Relaxed structures from a DFT study of these cases:
- (1,3-cyclohexadiene)(p-cymene)ruthenium adsorbed on a full inhibitor layer of bis(dimethylamino)dimethylsilane (bound by SiMe2(NMe2)2 → SiC6H17N2* + ½ H2; 1.9 per nm²) on bare Ru(0001)
- the reaction Ru(cymene)(chd) → C16H21Ru* + H* (by C-H scission; Ru(cymene)(chd) = (1,3-cyclohexadiene)(p-cymene)ruthenium) at a full inhibitor layer of bis(dimethylamino)dimethylsilane (bound by SiMe2(NMe2)2 → SiC6H17N2* + ½ H2; 1.9 per nm²) on bare Ru(0001)
- the reaction Ru(cymene)(chd) → Ru(cymene)* + chd* (Ru(cymene)(chd) = (1,3-cyclohexadiene)(p-cymene)ruthenium) at a full inhibitor layer of bis(dimethylamino)dimethylsilane (bound by SiMe2(NMe2)2 → SiC6H17N2* + ½ H2; 1.9 per nm²) on bare Ru(0001)
- the reaction [C6H17N2Si]* + Ru(cymene)(chd) → [C6H17N2Si]Ru(cymene)* + chd (Ru(cymene)(chd) = (1,3-cyclohexadiene)(p-cymene)ruthenium) at a full inhibitor layer of bis(dimethylamino)dimethylsilane (bound by SiMe2(NMe2)2 → SiC6H17N2* + ½ H2; 1.9 per nm²) on bare Ru(0001)
- (1,3-cyclohexadiene)(p-cymene)ruthenium adsorbed on a full inhibitor layer of bis(dimethylamino)dimethylsilane (bound by SiMe2(NMe2)2 → SiC6H17N2* + ½ H2; 1.9 per nm²), less one molecule per cell, on bare Ru(0001)
- the reaction Ru(cymene)(chd) → C16H21Ru* + H* (by C-H scission; Ru(cymene)(chd) = (1,3-cyclohexadiene)(p-cymene)ruthenium) at a full inhibitor layer of bis(dimethylamino)dimethylsilane (bound by SiMe2(NMe2)2 → SiC6H17N2* + ½ H2; 1.9 per nm²), less one molecule per cell, on bare Ru(0001)

They can include metastable forms and reference structures, such as a clean host or a free molecule. Learned potentials proposed many of the starting structures, and made any amorphous part.

A slab (C28H56N4Ru101Si2), relaxed in r2SCAN+rVV10 with the first 50 atoms held:
191
Lattice="13.485 0 0 -6.7425 11.6784 0 0 0 27.5" pbc="T T F"
Ru 0 1.557 6
Ru 2.697 1.557 6
Ru 5.394 1.557 6
Ru 8.091 1.557 6
Ru 10.788 1.557 6
Ru -1.349 3.893 6
Ru 1.348 3.893 6
Ru 4.045 3.893 6
Ru 6.742 3.893 6
Ru 9.439 3.893 6
Ru -2.697 6.229 6
Ru 0 6.229 6
Ru 2.697 6.229 6
Ru 5.394 6.229 6
Ru 8.091 6.229 6
Ru -4.046 8.564 6
Ru -1.349 8.564 6
Ru 1.348 8.564 6
Ru 4.045 8.564 6
Ru 6.742 8.564 6
Ru -5.394 10.9 6
Ru -2.697 10.9 6
Ru 0 10.9 6
Ru 2.697 10.9 6
Ru 5.394 10.9 6
Ru 1.348 0.779 8.126
Ru 4.045 0.779 8.126
Ru 6.742 0.779 8.126
Ru 9.439 0.779 8.126
Ru 12.136 0.779 8.126
Ru 0 3.114 8.126
Ru 2.697 3.114 8.126
Ru 5.394 3.114 8.126
Ru 8.091 3.114 8.126
Ru 10.788 3.114 8.126
Ru -1.349 5.45 8.126
Ru 1.348 5.45 8.126
Ru 4.045 5.45 8.126
Ru 6.742 5.45 8.126
Ru 9.439 5.45 8.126
Ru -2.697 7.786 8.126
Ru 0 7.786 8.126
Ru 2.697 7.786 8.126
Ru 5.394 7.786 8.126
Ru 8.091 7.786 8.126
Ru -4.046 10.121 8.126
Ru -1.349 10.121 8.126
Ru 1.348 10.121 8.126
Ru 4.045 10.121 8.126
Ru 6.742 10.121 8.126
Ru 2.69 1.56 10.24
Ru 5.393 1.567 10.245
Ru 8.095 1.561 10.232
Ru 9.446 3.888 10.243
Ru -2.691 6.242 10.248
Ru -0.004 6.219 10.23
Ru 2.704 6.222 10.244
Ru 5.4 6.221 10.245
Ru -1.351 8.566 10.246
Ru 1.346 8.563 10.25
Ru 6.745 8.571 10.24
Ru -5.405 10.91 10.242
Ru -2.699 10.906 10.236
Ru 2.693 10.899 10.248
Ru 5.393 10.9 10.244
Ru -0.007 1.562 10.271
Ru 10.802 1.558 10.252
Ru -1.349 3.876 10.256
Ru 1.343 3.887 10.251
Ru 4.056 3.893 10.259
Ru 6.729 3.903 10.272
Ru 8.095 6.23 10.258
Ru -4.026 8.545 10.262
Ru 4.044 8.569 10.251
Ru -0.007 10.902 10.26
Ru 9.401 0.748 12.264
Ru 1.39 0.789 12.278
Ru 4.041 0.766 12.281
Ru 6.764 0.764 12.281
Ru 2.684 3.091 12.276
Ru 8.103 3.139 12.267
Ru 10.741 3.103 12.344
Ru -1.355 5.467 12.283
Ru 1.345 5.481 12.265
Ru 4.014 5.465 12.337
Ru 9.448 5.451 12.292
Ru 2.682 7.796 12.29
Ru 5.394 7.816 12.273
Ru 8.083 7.809 12.283
Ru 1.325 10.128 12.344
Ru 4.027 10.079 12.285
Ru 6.741 10.099 12.271
Ru -4.069 10.157 12.3
Ru -1.337 10.263 12.328
Ru 12.13 0.718 12.373
Ru 0.012 3.117 12.393
Ru 5.387 3.103 12.368
Ru 6.764 5.496 12.394
Ru 0.108 7.71 12.357
Ru -2.689 7.845 12.561
H 9.414 6.963 13.351
Ru -0.702 8.817 14.283
H -4.301 10.127 14.267
C 10.407 2.932 14.473
H 7.626 3.066 14.513
H -1.413 4.929 14.523
C 3.772 5.518 14.478
H 5.437 7.541 14.507
C -2.734 8.525 14.524
N 12.107 0.502 14.642
N 5.522 3.082 14.636
H 6.869 1.48 14.706
H 9.549 2.302 14.734
N -0.168 3.218 14.695
H 0.318 5.271 14.725
N 6.684 5.804 14.728
H 4.223 10.397 14.694
H 0.726 0.207 14.751
H 10 0.197 14.812
H 4.606 1.192 14.836
H 2.887 4.963 14.795
H 3.632 6.54 14.847
H 7.175 7.857 14.753
H 6.5 10.418 14.791
H 10.224 3.919 14.911
H 1.305 9.05 14.897
C -3.554 9.658 14.949
C 6.822 2.526 15.022
H 3.505 2.563 14.986
C -0.496 4.614 15.043
C 6.34 7.21 15.043
H 1.441 1.911 15.126
H 1.824 3.625 15.148
C 4.193 11.411 15.126
C 6.547 11.458 15.147
C 4.497 2.206 15.244
Si 11.915 2.205 15.171
Si 5.279 4.783 15.178
H 8.689 6.275 15.174
H 8.322 4.562 15.302
H 1.019 11.352 15.3
C 1.069 2.889 15.419
H -1.907 6.724 15.39
C 7.931 5.554 15.488
C -2.092 7.78 15.565
H 1.435 6.73 15.723
C 1.069 8.824 15.967
H 6.99 2.577 16.109
H -0.651 4.743 16.124
H 6.157 7.344 16.12
C -3.561 10.157 16.198
H 4.211 11.314 16.221
H 6.572 11.445 16.246
H 4.611 2.162 16.338
C 1.256 7.521 16.442
H -4.194 11.008 16.439
C 0.781 11.296 16.365
H 0.923 2.929 16.508
H -0.245 11.659 16.481
H 7.756 5.678 16.565
H 8.173 0.302 16.92
C 0.92 9.893 16.86
C -2.366 8.119 17.014
C 11.896 2.159 17.059
C 5.259 4.704 17.063
H -3.247 7.537 17.332
C -2.655 9.602 17.252
H -1.708 10.158 17.25
H 10.968 1.688 17.394
H 4.306 4.291 17.404
H 1.64 5.201 17.447
H -0.76 1.618 17.522
H -1.59 3.172 17.467
H 6.059 4.109 17.51
H 5.33 5.712 17.48
H -1.536 7.797 17.65
C 1.233 7.239 17.802
H -0.76 5.419 18.184
C 0.902 9.607 18.226
H -3.084 9.75 18.247
C 1.381 5.824 18.312
C 1.044 8.307 18.687
C 0.06 5.316 18.897
H 0.78 10.419 18.935
H 3.441 6.088 18.966
H 0.139 4.264 19.185
C 2.499 5.695 19.347
H 2.651 4.648 19.621
H -0.207 5.889 19.789
H 1.021 8.122 19.756
H 2.25 6.241 20.26
